Relaxed crystal structures

CaInON (Pca21), relaxed in HSE06:
{"group": "Pca2_1", "cell": {"a": 6.339, "b": 7.269, "c": 5.762}, "sites": [["Ca", "4a", 0.0853, 0.1322, 0], ["In", "4a", 0.088, 0.6105, 0.0107], ["O", "4a", 0.0697, 0.135, 0.6046], ["N", "4a", 0.097, 0.6137, 0.6404]]}

CaGaON (Pca21), relaxed in HSE06:
{"group": "Pca2_1", "cell": {"a": 5.915, "b": 7.144, "c": 5.289}, "sites": [["Ca", "4a", 0.0698, 0.1506, 0], ["Ga", "4a", 0.0868, 0.5999, -0.0041], ["O", "4a", 0.047, 0.1498, 0.5577], ["N", "4a", 0.1153, 0.5833, 0.6372]]}

MgInON (Pca21), relaxed in HSE06:
{"group": "Pca2_1", "cell": {"a": 5.905, "b": 6.86, "c": 5.438}, "sites": [["Mg", "4a", 0.0897, 0.1155, 0], ["In", "4a", 0.082, 0.6269, 0.0086], ["O", "4a", 0.0905, 0.111, 0.6275], ["N", "4a", 0.0733, 0.6391, 0.6177]]}

SrInON (Pca21), relaxed in HSE06:
{"group": "Pca2_1", "cell": {"a": 6.495, "b": 7.647, "c": 5.847}, "sites": [["Sr", "4a", 0.0766, 0.1446, 0], ["In", "4a", 0.0865, 0.6044, 0.0087], ["O", "4a", 0.0568, 0.1444, 0.5805], ["N", "4a", 0.1092, 0.5953, 0.6456]]}

MgBON (Pca21), relaxed in HSE06:
{"group": "Pca2_1", "cell": {"a": 4.691, "b": 6.678, "c": 4.242}, "sites": [["Mg", "4a", 0.0328, 0.1478, 0], ["B", "4a", 0.1052, 0.5655, -0.0698], ["O", "4a", 0.018, 0.1558, 0.5045], ["N", "4a", 0.1118, 0.5608, 0.5831]]}
